Relaxed surfaces of BaPd2As2 (I4/mmm)

Miller indices refer to the conventional cell with roughly a = 4.5 Å, c = 10.7 Å. A slab's termination, or an adsorbate's site, needn't be the most stable one. Unless it was free, the lattice is the bulk crystal's, which may come from another functional.

A (103) slab (12 As, 6 Ba and 12 Pd atoms), relaxed in r2SCAN with the first 10 atoms held:
30
Lattice="4.506 0 0 -2.253 8.5528 0 0 0 30.9859" pbc="T T F"
Pd 0 3.036 13.422
As 0 0.488 13.813
Ba 0 6.423 14.112
As 2.253 3.804 14.412
Pd 2.253 1.256 14.803
Pd 2.253 8.028 16.183
As 2.253 5.48 16.574
Ba 0 2.862 16.873
As 2.253 0.243 17.173
Pd 0 6.248 17.564
Pd 2.253 1.429 8.337
Ba 2.253 4.981 8.435
As 0 7.486 8.455
As 0 2.404 8.683
Pd 2.253 8.406 9.01
Pd 0 6.338 10.735
As 0 3.868 10.938
Ba 2.253 1.297 11.367
As 2.253 7.277 11.439
Pd 2.253 4.735 11.892
Pd 2.253 4.55 19.094
As 2.253 2.007 19.547
Ba 2.253 7.987 19.619
As 0 5.416 20.048
Pd 0 2.946 20.251
Pd 2.253 0.878 21.976
As 0 6.88 22.303
As 0 1.798 22.531
Ba 2.253 4.303 22.551
Pd 2.253 7.855 22.649

A (112) slab (12 As, 6 Ba and 12 Pd atoms), relaxed in r2SCAN with the first 10 atoms held:
30
Lattice="6.1333 0 0 0 6.3725 0 0 0 30.8341" pbc="T T F"
As 6.132 0 13.345
Pd 4.234 1.593 14.056
Ba 1.168 3.186 14.056
Pd 4.234 4.779 14.056
As 2.336 0 14.766
As 4.477 3.186 16.068
Ba 5.646 0 16.778
Pd 2.579 1.593 16.778
Pd 2.579 4.779 16.778
As 0.681 3.186 17.489
As 3.31 0 7.966
Ba 4.49 3.186 8.401
Pd 1.408 1.353 8.93
Pd 1.408 5.019 8.93
As 5.456 0 9.398
As 1.625 3.186 10.513
Pd 5.803 1.709 11.254
Pd 5.803 4.663 11.254
Ba 2.791 0 11.441
As 3.94 3.186 12.023
As 2.874 0 18.811
Ba 4.023 3.186 19.393
Pd 1.01 1.477 19.58
Pd 1.01 4.895 19.58
As 5.188 0 20.321
As 1.357 3.186 21.436
Pd 5.405 1.833 21.904
Pd 5.405 4.539 21.904
Ba 2.324 0 22.433
As 3.503 3.186 22.868

A (102) slab (12 As, 6 Ba and 12 Pd atoms), relaxed in r2SCAN with the first 12 atoms held:
30
Lattice="4.506 0 0 0 13.8231 0 0 0 25.9748" pbc="T T F"
As 2.253 5.441 11.241
As 0 2.073 11.317
Pd 2.253 3.023 12.133
Pd 2.253 9.935 12.133
Ba 2.253 13.39 12.133
As 0 10.884 12.95
As 2.253 7.516 13.025
Pd 0 1.554 13.842
Ba 0 5.01 13.842
Pd 0 8.466 13.842
As 2.253 2.504 14.658
As 0 12.959 14.733
As 0 5.104 7.941
Ba 2.253 2.553 8.503
Pd 2.253 5.634 8.83
Pd 2.253 12.939 9.162
As 0 0.156 9.409
As 2.253 10.522 9.723
Ba 0 8.006 10.06
Pd 0 11.529 10.103
Pd 0 4.552 10.386
Pd 2.253 0.025 15.589
Pd 2.253 6.871 15.872
Ba 2.253 10.394 15.915
As 0 7.878 16.252
As 2.253 4.421 16.566
Pd 0 5.461 16.812
Pd 0 12.766 17.144
Ba 0 2.024 17.472
As 2.253 13.296 18.034

A (105) slab (24 As, 12 Ba and 24 Pd atoms), relaxed in r2SCAN with the first 22 atoms held:
60
Lattice="9.012 0 0 -2.253 12.4244 0 0 0 27.204" pbc="T T F"
Ba 2.253 4.253 11.701
Ba 6.759 4.253 11.701
As 0 6.873 11.991
As 4.506 6.873 11.991
Pd 0 9.444 12.177
Pd 4.506 9.444 12.177
Pd 2.253 7.401 13.127
Pd 6.759 7.401 13.127
As 2.253 9.972 13.312
As 6.759 9.972 13.312
Ba 2.253 0.168 13.602
Ba 6.759 0.168 13.602
As 0 2.788 13.892
As 4.506 2.788 13.892
Pd 0 5.359 14.077
Pd 4.506 5.359 14.077
Pd 2.253 3.316 15.028
Pd 6.759 3.316 15.028
As 2.253 5.887 15.213
As 6.759 5.887 15.213
Ba 0 8.507 15.503
Ba 4.506 8.507 15.503
Ba -0.004 0.134 7.999
As 2.239 2.53 8.429
As 6.769 2.526 8.429
Pd 2.264 4.988 8.773
Pd 6.744 4.983 8.767
Pd 4.503 3.272 9.146
Pd -0.001 3.353 9.099
As 4.504 5.821 9.369
As 0 5.866 9.358
Ba 6.758 8.327 9.816
Ba 2.252 8.392 9.75
As -0.036 10.877 10.089
As 4.542 10.883 10.091
Pd 2.334 0.923 10.346
Pd 6.679 0.926 10.351
Pd 2.252 11.515 11.108
As 0.003 1.664 11.177
Pd 6.76 11.532 11.165
As 4.505 1.7 11.377
As 2.254 11.06 15.827
Pd -0.001 1.228 16.039
As 6.757 11.096 16.027
Pd 4.507 1.245 16.096
Pd 0.08 11.834 16.853
Pd 4.425 11.837 16.858
As 2.217 1.877 17.113
As 6.795 1.883 17.115
Ba 0.001 4.433 17.388
Ba 4.507 4.368 17.454
As 2.255 6.939 17.835
As 6.759 6.894 17.846
Pd 6.76 9.407 18.105
Pd 2.256 9.489 18.058
Pd 0.015 7.777 18.437
Pd 4.495 7.772 18.431
As -0.01 10.234 18.776
As 4.52 10.23 18.775
Ba 0.004 0.202 19.205
